Relaxed structures: I4/mmm In(101) on P4/mmm FeNi(101)

7 cells of In(101) on 6 of FeNi(101), with [1-2-1] along [1-3-1]; the film is strained by −1.1% and −1.7% in the plane and +2.4% along its normal. The learned potential PET-MAD placed the film on the substrate, for up to three pairs of terminations. DFT then relaxed up to 6 Å on each side of the interface, with the rest of the substrate held and the rest of the film rigid, and the same atoms of each slab alone.

The interface (Fe36In35Ni36), relaxed in r2SCAN+rVV10:
107
Lattice="7.4938 4.3291 0 -7.4938 4.3291 0 0 0 38.4" pbc="T T F"
Fe -1.249 0.731 7.412
Fe 1.249 0.731 7.412
Ni -4.996 2.895 7.412
Ni -2.498 2.895 7.412
Ni 0 2.895 7.412
Ni 2.498 2.895 7.412
Ni 4.996 2.895 7.412
Fe -3.747 5.06 7.412
Fe -1.249 5.06 7.412
Fe 1.249 5.06 7.412
Fe 3.747 5.06 7.412
Ni 0 7.224 7.412
Ni 0 0.007 9.453
Fe -3.747 2.172 9.453
Fe -1.249 2.172 9.453
Fe 1.249 2.172 9.453
Fe 3.747 2.172 9.453
Ni -4.996 4.337 9.453
Ni -2.498 4.337 9.453
Ni 0 4.337 9.453
Ni 2.498 4.337 9.453
Ni 4.996 4.337 9.453
Fe -1.249 6.501 9.453
Fe 1.249 6.501 9.453
Ni -2.498 1.449 11.493
Ni 0 1.449 11.493
Ni 2.498 1.449 11.493
Fe -6.245 3.613 11.493
Fe -3.747 3.613 11.493
Fe -1.249 3.613 11.493
Fe 1.249 3.613 11.493
Fe 3.747 3.613 11.493
Fe 6.245 3.613 11.493
Ni -2.498 5.778 11.493
Ni 0 5.778 11.493
Ni 2.498 5.778 11.493
Ni -4.986 2.896 13.536
Ni -2.503 2.896 13.544
Ni -0.001 2.883 13.537
Ni 4.992 2.895 13.534
Fe -1.247 5.044 13.533
Fe 1.25 5.047 13.542
Fe -6.231 5.055 13.51
Fe -3.733 5.066 13.544
Fe 6.233 5.056 13.509
Ni 0.003 7.21 13.509
Ni 2.503 2.897 13.555
Fe 3.736 5.065 13.55
Fe -1.248 6.443 15.527
Fe 1.269 6.463 15.538
Ni -0.005 8.644 15.492
Fe -1.276 2.136 15.568
Fe 1.248 2.139 15.57
Ni -4.979 4.331 15.572
Ni -2.494 4.306 15.616
Ni 0.001 4.288 15.593
Ni 2.499 4.316 15.64
Ni 4.984 4.319 15.574
Fe -3.738 6.479 15.621
Fe 3.749 6.478 15.63
Ni -0.041 1.39 17.523
Fe -6.271 3.643 17.462
Ni 0.04 5.794 17.532
Fe -1.23 7.875 17.456
Ni 2.45 1.45 17.646
Fe -3.775 3.631 17.669
Fe -1.231 3.584 17.652
Fe 1.232 3.629 17.657
Fe 3.763 3.582 17.67
Ni 5.001 5.713 17.677
Ni -2.456 5.758 17.654
Ni 2.493 5.804 17.69
In 0.64 1.981 19.911
In -0.65 5.215 19.909
In -3.754 5.721 19.932
In -2.58 2.694 20.002
In 5.792 4.094 19.973
In 2.591 4.498 20.016
In 1.74 7.439 19.99
In 0.46 2.006 22.862
In -2.749 2.622 22.932
In 5.84 3.832 22.912
In 2.624 4.47 22.945
In -0.593 5.083 22.858
In -3.811 5.714 22.886
In 1.522 7.589 22.917
In -0.978 1.13 25.605
In 4.375 2.985 25.605
In 1.163 3.604 25.605
In -2.049 4.222 25.605
In -5.26 4.841 25.605
In 3.304 6.077 25.605
In 0.092 6.696 25.605
In 2.591 2.34 28.294
In -0.621 2.958 28.294
In -3.833 3.577 28.294
In -7.044 4.195 28.294
In 4.732 4.814 28.294
In 1.52 5.432 28.294
In -1.692 6.05 28.294
In 0.812 1.712 31.031
In -2.399 2.33 31.031
In 6.165 3.567 31.031
In 2.953 4.186 31.031
In -0.258 4.804 31.031
In -3.47 5.422 31.031
In 1.883 7.278 31.031

The strained slab of I4/mmm In(101) alone (In35), relaxed in r2SCAN+rVV10:
35
Lattice="7.4938 4.3291 0 -7.4938 4.3291 0 0 0 24" pbc="T T F"
In -0.013 0.165 6.654
In 2.13 2.639 6.654
In -1.083 3.257 6.654
In -4.296 3.877 6.657
In 4.27 5.114 6.654
In 1.059 5.731 6.654
In -2.152 6.349 6.656
In 0.478 2.03 9.338
In -2.734 2.649 9.338
In 5.83 3.886 9.338
In 2.618 4.505 9.339
In -0.594 5.121 9.339
In -3.805 5.741 9.339
In 1.546 7.595 9.339
In -1.251 1.407 11.996
In 4.101 3.262 11.996
In 0.89 3.881 11.996
In -2.322 4.499 11.996
In -5.534 5.118 11.996
In 3.031 6.354 11.996
In -0.181 6.973 11.996
In 0.176 0.143 14.685
In 2.317 2.617 14.685
In -0.894 3.235 14.685
In -4.106 3.854 14.685
In 4.458 5.09 14.685
In 1.247 5.709 14.685
In -1.965 6.327 14.685
In 0.539 1.989 17.422
In -2.673 2.607 17.422
In 5.892 3.844 17.422
In 2.68 4.463 17.422
In -0.532 5.081 17.422
In -3.743 5.699 17.422
In 1.61 7.555 17.422
